Relaxed crystal structures

Ca2Ni6P5 (I4/mmm), relaxed in r2SCAN:
{"group": "I4/mmm", "cell": {"a": 3.846, "c": 23.719}, "sites": [["Ca", "4e", 0, 0, 0.1519], ["Ni", "4d", 0, 0.5, 0.25], ["Ni", "8g", 0, 0.5, 0.0533], ["P", "2a", 0, 0, 0], ["P", "4e", 0, 0, 0.3002], ["P", "4e", 0, 0, 0.3978]]}

Sr2Cu6P5 (I4/mmm), relaxed in PBEsol:
{"group": "I4/mmm", "cell": {"a": 4.047, "c": 24.335}, "sites": [["Sr", "4e", 0, 0, 0.149], ["Cu", "4d", 0, 0.5, 0.25], ["Cu", "8g", 0, 0.5, 0.0522], ["P", "2a", 0, 0, 0], ["P", "4e", 0, 0, 0.3015], ["P", "4e", 0, 0, 0.3966]]}

La2Cu6P5 (I4/mmm), relaxed in r2SCAN:
{"group": "I4/mmm", "cell": {"a": 3.883, "c": 28.071}, "sites": [["La", "4e", 0, 0, 0.1496], ["Cu", "4d", 0, 0.5, 0.25], ["Cu", "8g", 0, 0.5, 0.0486], ["P", "2a", 0, 0, 0], ["P", "4e", 0, 0, 0.2973], ["P", "4e", 0, 0, 0.4057]]}
